Relaxed structures from a DFT study of interstitial Li at the inversion domain boundary of the type IDB* on (10-10) in AlN (P63mc)

They can include metastable forms and reference structures, such as a clean host or a free molecule. Learned potentials proposed many of the starting structures, and made any amorphous part.

A guest at one site (Al168LiN168, charge +1), relaxed in r2SCAN:
337
Lattice="9.3213 0 0 0 9.9579 0 0 0 37.7299" pbc="T T T"
N 0 3.046 0.865
N 3.107 3.046 0.865
N 6.214 3.046 0.865
Al 0 4.945 0.856
Al 3.107 4.945 0.856
Al 6.214 4.945 0.856
N 0 8.024 0.864
N 3.107 8.024 0.864
N 6.214 8.024 0.863
Al 0 9.924 0.854
Al 3.108 9.924 0.854
Al 6.214 9.924 0.852
Al 1.554 2.455 1.75
Al 4.66 2.456 1.749
Al 7.768 2.456 1.749
Al 1.554 7.434 1.748
Al 4.661 7.433 1.748
Al 7.768 7.433 1.748
N 1.554 0.556 1.758
N 4.662 0.556 1.757
N 7.767 0.556 1.757
N 1.554 5.534 1.762
N 4.661 5.534 1.762
N 7.768 5.534 1.762
Al 1.554 4.945 3.546
Al 4.662 4.946 3.546
Al 7.767 4.946 3.546
Al 1.554 9.924 3.539
Al 4.664 9.924 3.539
Al 7.765 9.924 3.539
N 1.554 3.045 3.556
N 4.66 3.045 3.556
N 7.769 3.045 3.556
N 1.554 8.023 3.554
N 4.661 8.023 3.553
N 7.767 8.023 3.553
N 3.111 0.557 4.441
N 9.318 0.557 4.441
Al 0.001 2.454 4.434
Al 3.107 2.454 4.434
Al 6.214 2.452 4.431
Al 3.108 7.427 4.428
Al 6.214 7.43 4.432
Al 9.32 7.427 4.428
N 6.214 0.554 4.452
N 0 5.53 4.455
N 3.107 5.53 4.455
N 6.214 5.534 4.453
N 6.214 3.051 6.238
Al 3.109 4.943 6.245
Al 6.214 4.943 6.242
Al 9.32 4.943 6.245
N 3.109 8.028 6.236
N 6.214 8.031 6.24
N 9.319 8.028 6.236
Al 3.122 9.913 6.215
Al 6.214 9.918 6.241
Al 9.307 9.913 6.215
N 0.004 3.049 6.252
N 3.104 3.049 6.252
N 1.554 0.535 7.067
N 4.657 0.541 7.12
N 7.771 0.541 7.12
Al 1.554 2.459 7.108
Al 4.665 2.461 7.092
Al 7.764 2.461 7.092
N 1.554 5.527 7.124
N 4.662 5.526 7.121
N 7.767 5.526 7.121
Al 1.554 7.445 7.086
Al 4.662 7.447 7.098
Al 7.767 7.447 7.098
Al 1.554 0.51 8.889
Al 4.662 0.644 8.992
Al 7.766 0.644 8.992
N 1.554 2.519 9.024
N 4.673 2.565 8.982
N 7.756 2.565 8.981
Al 4.67 5.641 8.989
Al 7.758 5.641 8.989
Al 1.554 5.653 8.989
N 1.554 7.58 8.983
N 4.662 7.556 8.99
N 7.767 7.556 8.99
Al 3.155 3.196 9.811
Al 9.274 3.196 9.811
N 0.013 0.07 9.885
N 3.094 0.07 9.885
N 6.214 0.062 9.877
Al 6.214 3.151 9.852
N 6.214 5.039 9.867
N 0 5.062 9.864
N 3.107 5.062 9.864
Al 3.115 8.124 9.862
Al 6.214 8.127 9.86
Al 9.313 8.124 9.862
Li 1.554 1.764 10.761
N 0.03 2.527 11.64
N 3.078 2.527 11.64
Al 3.189 0.575 11.722
Al 9.24 0.575 11.722
Al 6.214 0.654 11.671
N 6.214 2.55 11.656
Al 3.11 5.648 11.671
Al 6.214 5.621 11.666
Al 9.318 5.648 11.671
N 3.111 7.547 11.665
N 6.214 7.516 11.658
N 9.318 7.547 11.665
N 1.554 0.08 12.54
N 4.7 0.037 12.591
N 7.729 0.037 12.591
Al 4.654 3.134 12.557
Al 7.775 3.134 12.557
Al 1.554 3.193 12.63
N 4.654 5.033 12.554
N 7.775 5.033 12.554
N 1.554 5.065 12.564
Al 1.554 8.119 12.567
Al 4.678 8.092 12.577
Al 7.751 8.092 12.577
N 4.656 2.546 14.345
N 7.772 2.546 14.345
Al 4.67 0.648 14.388
Al 7.759 0.648 14.388
Al 1.554 0.654 14.369
N 1.554 2.554 14.371
Al 1.554 5.645 14.377
Al 4.661 5.621 14.366
Al 7.768 5.621 14.366
N 1.554 7.541 14.353
N 4.663 7.519 14.36
N 7.766 7.519 14.36
N 0.001 0.06 15.249
N 3.107 0.06 15.249
N 6.214 5.032 15.248
N 6.214 0.054 15.269
Al 3.112 3.141 15.273
Al 6.214 3.136 15.257
Al 9.316 3.141 15.273
N 0.002 5.039 15.251
N 3.106 5.039 15.251
Al 3.11 8.117 15.265
Al 6.214 8.11 15.271
Al 9.319 8.117 15.265
N 3.109 2.546 17.048
N 6.214 2.546 17.041
N 9.32 2.546 17.048
N 0 7.527 17.045
N 3.107 7.527 17.045
N 6.214 7.522 17.05
Al 0.001 0.646 17.061
Al 3.107 0.646 17.061
Al 6.214 0.647 17.069
Al 0 5.627 17.06
Al 3.108 5.627 17.06
Al 6.214 5.623 17.057
N 1.554 0.056 17.942
N 4.659 0.055 17.945
N 7.77 0.055 17.945
N 1.554 5.036 17.941
N 4.661 5.034 17.941
N 7.768 5.034 17.941
Al 1.554 3.136 17.955
Al 4.662 3.136 17.955
Al 7.766 3.136 17.955
Al 1.554 8.115 17.954
Al 4.661 8.113 17.956
Al 7.768 8.113 17.956
Al 1.554 0.645 19.748
Al 4.66 0.645 19.749
Al 7.769 0.645 19.749
N 1.554 2.545 19.736
N 4.661 2.544 19.736
N 7.767 2.544 19.736
Al 1.554 5.624 19.747
Al 4.661 5.624 19.747
Al 7.768 5.624 19.747
N 1.554 7.524 19.736
N 4.66 7.523 19.737
N 7.768 7.523 19.737
N 0.001 0.055 20.633
N 3.107 0.055 20.633
N 6.214 0.055 20.633
Al 0 3.135 20.641
Al 3.107 3.135 20.641
Al 6.214 3.135 20.642
N 0 5.034 20.632
N 3.107 5.034 20.632
N 6.214 5.034 20.632
Al 0 8.113 20.642
Al 3.107 8.113 20.642
Al 6.214 8.113 20.642
Al 0 0.643 22.436
Al 3.107 0.643 22.436
Al 6.214 0.643 22.436
N 0 2.544 22.426
N 3.107 2.544 22.426
N 6.214 2.544 22.427
Al 0 5.622 22.435
Al 3.107 5.622 22.435
Al 6.214 5.622 22.435
N 0 7.523 22.427
N 3.107 7.523 22.427
N 6.214 7.523 22.427
N 1.554 0.055 23.322
N 4.661 0.055 23.322
N 7.768 0.055 23.322
Al 1.554 3.137 23.324
Al 4.661 3.137 23.324
Al 7.768 3.137 23.324
N 1.554 5.034 23.322
N 4.661 5.034 23.322
N 7.768 5.034 23.322
Al 1.554 8.116 23.324
Al 4.661 8.116 23.324
Al 7.768 8.116 23.324
Al 1.554 0.649 25.128
Al 4.661 0.648 25.128
Al 7.768 0.648 25.128
N 1.554 2.538 25.113
N 4.661 2.538 25.113
N 7.768 2.538 25.113
Al 1.554 5.627 25.127
Al 4.661 5.627 25.128
Al 7.768 5.627 25.128
N 1.554 7.517 25.114
N 4.661 7.517 25.113
N 7.768 7.517 25.113
N 0 0.065 25.986
N 3.107 0.065 25.986
N 6.214 0.065 25.986
Al 0 3.124 25.985
Al 3.107 3.124 25.985
Al 6.214 3.124 25.985
N 0 5.044 25.986
N 3.107 5.044 25.986
N 6.214 5.044 25.986
Al 0 8.103 25.985
Al 3.107 8.103 25.985
Al 6.214 8.103 25.985
N 0 3.029 27.862
N 3.107 3.029 27.862
N 6.214 3.029 27.862
Al 0 4.949 27.868
Al 3.107 4.949 27.868
Al 6.214 4.949 27.868
N 0 8.007 27.862
N 3.107 8.007 27.862
N 6.214 8.007 27.862
Al 0 9.928 27.868
Al 3.107 9.928 27.868
Al 6.214 9.928 27.868
N 1.554 0.557 28.734
N 4.661 0.557 28.734
N 7.768 0.557 28.734
Al 1.554 2.446 28.726
Al 4.661 2.446 28.726
Al 7.768 2.446 28.726
N 1.554 5.536 28.734
N 4.661 5.536 28.734
N 7.768 5.536 28.734
Al 1.554 7.425 28.726
Al 4.661 7.425 28.726
Al 7.768 7.425 28.726
N 1.554 3.041 30.525
N 4.661 3.041 30.525
N 7.768 3.041 30.525
Al 1.554 4.938 30.53
Al 4.661 4.938 30.53
Al 7.768 4.938 30.53
N 1.554 8.02 30.525
N 4.661 8.02 30.525
N 7.768 8.02 30.525
Al 1.554 9.917 30.529
Al 4.661 9.917 30.529
Al 7.768 9.917 30.529
N 0 0.553 31.42
N 3.107 0.553 31.42
N 6.214 0.553 31.42
Al 0 2.454 31.418
Al 3.107 2.454 31.418
Al 6.214 2.454 31.418
N 0 5.532 31.421
N 3.107 5.532 31.421
N 6.214 5.532 31.421
Al 0 7.433 31.418
Al 3.107 7.433 31.418
Al 6.214 7.433 31.418
N 0 3.044 33.215
N 3.107 3.044 33.215
N 6.214 3.044 33.215
Al 0 4.943 33.212
Al 3.107 4.943 33.212
Al 6.214 4.943 33.212
N 0 8.023 33.215
N 3.107 8.023 33.215
N 6.214 8.023 33.215
Al 0 9.922 33.211
Al 3.107 9.922 33.211
Al 6.214 9.922 33.211
N 1.554 0.555 34.11
N 4.661 0.555 34.11
N 7.768 0.555 34.11
Al 1.554 2.455 34.106
Al 4.661 2.455 34.106
Al 7.768 2.455 34.106
N 1.554 5.534 34.111
N 4.661 5.534 34.111
N 7.768 5.534 34.111
Al 1.554 7.434 34.106
Al 4.661 7.434 34.105
Al 7.768 7.434 34.105
N 1.554 3.045 35.905
N 4.661 3.045 35.905
N 7.768 3.045 35.905
Al 1.554 4.945 35.898
Al 4.661 4.945 35.898
Al 7.768 4.945 35.898
N 1.554 8.024 35.904
N 4.661 8.024 35.904
N 7.768 8.024 35.904
Al 1.554 9.924 35.897
Al 4.661 9.924 35.897
Al 7.768 9.924 35.897
N 0 0.556 36.799
N 3.107 0.556 36.799
N 6.214 0.556 36.798
Al 0 2.456 36.793
Al 3.107 2.456 36.793
Al 6.214 2.456 36.793
N 0 5.535 36.801
N 3.107 5.535 36.801
N 6.214 5.535 36.801
Al 0 7.434 36.792
Al 3.107 7.434 36.792
Al 6.214 7.434 36.792

A guest at one site (Al168LiN168, charge +1), relaxed in r2SCAN:
337
Lattice="9.3213 0 0 0 9.9579 0 0 0 37.7299" pbc="T T T"
N 0.002 3.042 0.862
N 3.109 3.042 0.862
N 6.216 3.042 0.862
Al 0.002 4.941 0.855
Al 3.109 4.941 0.855
Al 6.216 4.941 0.855
N 0.002 8.021 0.862
N 3.109 8.021 0.862
N 6.216 8.021 0.862
Al 0.002 9.92 0.855
Al 3.109 9.92 0.854
Al 6.216 9.92 0.854
Al 1.556 2.451 1.749
Al 4.663 2.451 1.749
Al 7.77 2.451 1.749
Al 1.555 7.43 1.749
Al 4.663 7.43 1.748
Al 7.77 7.43 1.749
N 1.556 0.552 1.757
N 4.663 0.552 1.756
N 7.77 0.552 1.757
N 1.556 5.531 1.758
N 4.663 5.531 1.758
N 7.77 5.531 1.758
Al 1.556 4.941 3.544
Al 4.663 4.941 3.544
Al 7.77 4.941 3.544
Al 1.556 9.92 3.543
Al 4.663 9.92 3.541
Al 7.77 9.92 3.543
N 1.556 3.041 3.552
N 4.663 3.041 3.552
N 7.77 3.041 3.552
N 1.556 8.019 3.552
N 4.663 8.019 3.551
N 7.77 8.019 3.552
N 0.002 0.549 4.446
N 3.11 0.55 4.445
N 6.215 0.55 4.445
Al 0.002 2.446 4.431
Al 3.109 2.447 4.431
Al 6.216 2.447 4.431
N 0.002 5.53 4.448
N 3.109 5.529 4.448
N 6.216 5.529 4.448
Al 0.002 7.426 4.432
Al 3.109 7.426 4.431
Al 6.216 7.426 4.431
N 0.002 3.046 6.238
N 3.11 3.046 6.239
N 6.216 3.046 6.239
Al 0.002 4.935 6.236
Al 3.111 4.935 6.237
Al 6.215 4.935 6.237
N 0.002 8.024 6.241
N 3.109 8.024 6.238
N 6.217 8.024 6.238
Al 0.002 9.914 6.234
Al 3.111 9.913 6.232
Al 6.215 9.913 6.232
N 1.559 0.543 7.103
N 4.663 0.535 7.113
N 7.767 0.543 7.103
Al 1.555 2.464 7.093
Al 4.663 2.456 7.091
Al 7.771 2.464 7.093
N 1.555 5.512 7.114
N 4.663 5.519 7.114
N 7.77 5.512 7.114
Al 1.557 7.433 7.093
Al 4.663 7.44 7.095
Al 7.768 7.433 7.093
Al 1.568 0.638 8.963
Al 4.663 0.638 8.983
Al 7.758 0.638 8.963
N 1.554 2.557 8.994
N 4.663 2.557 8.981
N 7.773 2.557 8.994
Al 1.558 5.612 8.982
Al 4.663 5.623 8.981
Al 7.768 5.612 8.982
N 1.561 7.53 8.985
N 4.663 7.542 8.989
N 7.765 7.53 8.985
N 0.002 0.033 9.806
Al 0.002 3.141 9.85
Al 3.116 3.148 9.831
Al 6.21 3.148 9.831
Al 0.002 8.101 9.819
Al 3.11 8.125 9.841
Al 6.216 8.125 9.841
N 3.106 0.058 9.867
N 6.22 0.058 9.867
N 0.002 5.031 9.874
N 3.111 5.037 9.865
N 6.215 5.037 9.865
Al 0.003 0.578 11.552
N 3.122 2.561 11.644
N 6.205 2.561 11.644
Al 0.003 5.659 11.649
Al 3.119 5.656 11.647
Al 6.208 5.656 11.647
N 0.003 7.557 11.649
Al 3.111 0.663 11.653
Al 6.216 0.663 11.653
N 0.003 2.531 11.69
N 3.11 7.55 11.656
N 6.217 7.55 11.656
Al 1.612 3.201 12.513
Al 4.663 3.152 12.543
Al 7.715 3.201 12.513
N 4.663 5.05 12.549
Al 1.558 8.127 12.548
Al 7.768 8.127 12.548
N 1.538 0.088 12.565
N 4.663 0.073 12.561
N 7.789 0.088 12.565
N 1.559 5.073 12.551
N 7.767 5.073 12.551
Al 4.663 8.127 12.553
Li 0.003 1.766 13.449
N 1.527 2.533 14.329
N 7.799 2.533 14.329
N 4.663 2.556 14.342
Al 4.663 5.624 14.347
N 4.663 7.522 14.345
N 1.56 7.556 14.35
N 7.767 7.556 14.35
Al 1.638 0.576 14.402
Al 7.688 0.576 14.402
Al 4.663 0.657 14.353
Al 1.56 5.655 14.352
Al 7.767 5.655 14.352
N 0.003 0.087 15.226
Al 3.103 3.142 15.247
Al 6.223 3.142 15.247
N 3.103 5.04 15.241
N 6.224 5.04 15.241
N 0.003 5.072 15.25
N 3.149 0.042 15.277
N 6.177 0.042 15.277
Al 0.003 3.201 15.318
Al 0.003 8.127 15.254
Al 3.126 8.098 15.265
Al 6.2 8.098 15.265
N 3.105 2.551 17.032
N 6.221 2.551 17.032
N 0.003 7.546 17.039
N 3.111 7.525 17.046
N 6.215 7.525 17.046
Al 0.003 0.659 17.054
Al 3.119 0.653 17.074
Al 6.208 0.653 17.074
N 0.003 2.559 17.057
Al 0.003 5.65 17.063
Al 3.11 5.626 17.052
Al 6.217 5.626 17.052
N 1.555 0.065 17.935
N 7.771 0.065 17.935
Al 4.663 3.141 17.945
N 1.555 5.044 17.938
N 4.663 5.037 17.935
N 7.772 5.044 17.938
N 4.663 0.059 17.955
Al 1.561 3.146 17.96
Al 7.765 3.146 17.96
Al 1.558 8.122 17.951
Al 4.663 8.115 17.957
Al 7.768 8.122 17.951
Al 1.556 0.65 19.747
Al 7.771 0.65 19.747
N 1.557 2.549 19.735
N 4.663 2.55 19.728
N 7.769 2.549 19.735
Al 1.557 5.631 19.746
Al 4.663 5.627 19.744
Al 7.77 5.631 19.746
N 1.556 7.53 19.732
N 4.663 7.526 19.736
N 7.77 7.53 19.732
Al 4.663 0.65 19.755
N 0.002 0.06 20.628
N 3.108 0.059 20.631
N 6.218 0.059 20.631
Al 0.002 3.14 20.641
Al 3.111 3.139 20.641
Al 6.215 3.139 20.641
N 0.002 5.039 20.628
N 3.11 5.038 20.628
N 6.217 5.038 20.628
Al 0.002 8.118 20.64
Al 3.11 8.117 20.641
Al 6.217 8.117 20.641
Al 0.002 0.646 22.436
Al 3.109 0.646 22.437
Al 6.217 0.646 22.437
N 0.002 2.547 22.423
N 3.11 2.547 22.423
N 6.216 2.547 22.423
Al 0.002 5.625 22.435
Al 3.11 5.625 22.435
Al 6.216 5.625 22.435
N 0.002 7.526 22.422
N 3.109 7.525 22.424
N 6.217 7.525 22.424
N 1.555 0.057 23.319
N 4.663 0.057 23.319
N 7.771 0.057 23.319
Al 1.556 3.139 23.323
Al 4.663 3.139 23.324
Al 7.77 3.139 23.323
N 1.556 5.036 23.318
N 4.663 5.036 23.318
N 7.77 5.036 23.318
Al 1.556 8.118 23.324
Al 4.663 8.117 23.324
Al 7.77 8.118 23.324
Al 1.556 0.648 25.128
Al 4.663 0.648 25.128
Al 7.77 0.648 25.128
N 1.556 2.538 25.11
N 4.663 2.538 25.11
N 7.77 2.538 25.11
Al 1.556 5.627 25.127
Al 4.663 5.627 25.127
Al 7.77 5.627 25.127
N 1.556 7.517 25.11
N 4.663 7.517 25.11
N 7.77 7.517 25.11
N 0.002 0.064 25.983
N 3.109 0.064 25.983
N 6.217 0.064 25.983
Al 0.002 3.123 25.984
Al 3.109 3.123 25.985
Al 6.216 3.123 25.985
N 0.002 5.043 25.982
N 3.109 5.043 25.983
N 6.216 5.043 25.983
Al 0.002 8.102 25.985
Al 3.109 8.102 25.985
Al 6.217 8.102 25.985
N 0.002 3.026 27.858
N 3.109 3.026 27.859
N 6.216 3.026 27.859
Al 0.002 4.947 27.868
Al 3.109 4.947 27.868
Al 6.216 4.947 27.868
N 0.002 8.005 27.859
N 3.109 8.005 27.859
N 6.216 8.005 27.859
Al 0.002 9.926 27.869
Al 3.109 9.926 27.868
Al 6.216 9.926 27.868
N 1.556 0.554 28.731
N 4.663 0.554 28.731
N 7.77 0.554 28.731
Al 1.556 2.444 28.726
Al 4.663 2.444 28.726
Al 7.77 2.444 28.726
N 1.556 5.533 28.731
N 4.663 5.533 28.731
N 7.77 5.533 28.731
Al 1.556 7.423 28.726
Al 4.663 7.423 28.726
Al 7.77 7.423 28.726
N 1.555 3.039 30.522
N 4.663 3.039 30.522
N 7.77 3.039 30.522
Al 1.556 4.935 30.53
Al 4.663 4.935 30.53
Al 7.77 4.935 30.53
N 1.556 8.017 30.522
N 4.663 8.017 30.522
N 7.77 8.017 30.522
Al 1.556 9.914 30.53
Al 4.663 9.914 30.53
Al 7.77 9.914 30.53
N 0.002 0.55 31.418
N 3.109 0.55 31.418
N 6.216 0.55 31.418
Al 0.002 2.451 31.418
Al 3.109 2.451 31.418
Al 6.216 2.451 31.418
N 0.002 5.529 31.418
N 3.109 5.529 31.418
N 6.216 5.529 31.418
Al 0.002 7.43 31.418
Al 3.109 7.43 31.418
Al 6.216 7.43 31.418
N 0.002 3.041 33.212
N 3.109 3.041 33.212
N 6.216 3.041 33.212
Al 0.002 4.94 33.212
Al 3.109 4.94 33.212
Al 6.216 4.94 33.212
N 0.002 8.02 33.212
N 3.109 8.02 33.212
N 6.216 8.02 33.212
Al 0.002 9.919 33.212
Al 3.109 9.919 33.212
Al 6.216 9.919 33.212
N 1.555 0.552 34.107
N 4.663 0.552 34.107
N 7.77 0.552 34.107
Al 1.555 2.452 34.106
Al 4.663 2.452 34.106
Al 7.77 2.452 34.106
N 1.555 5.531 34.108
N 4.663 5.531 34.108
N 7.77 5.531 34.108
Al 1.555 7.431 34.106
Al 4.663 7.431 34.106
Al 7.77 7.431 34.106
N 1.555 3.042 35.902
N 4.663 3.042 35.902
N 7.77 3.042 35.902
Al 1.555 4.941 35.898
Al 4.663 4.941 35.898
Al 7.77 4.941 35.898
N 1.555 8.021 35.902
N 4.663 8.021 35.902
N 7.77 8.021 35.902
Al 1.555 9.92 35.898
Al 4.663 9.92 35.898
Al 7.77 9.92 35.898
N 0.002 0.553 36.797
N 3.109 0.553 36.797
N 6.216 0.553 36.797
Al 0.002 2.452 36.792
Al 3.109 2.452 36.792
Al 6.216 2.452 36.792
N 0.002 5.531 36.798
N 3.109 5.531 36.798
N 6.216 5.531 36.798
Al 0.002 7.431 36.793
Al 3.109 7.431 36.792
Al 6.216 7.431 36.792
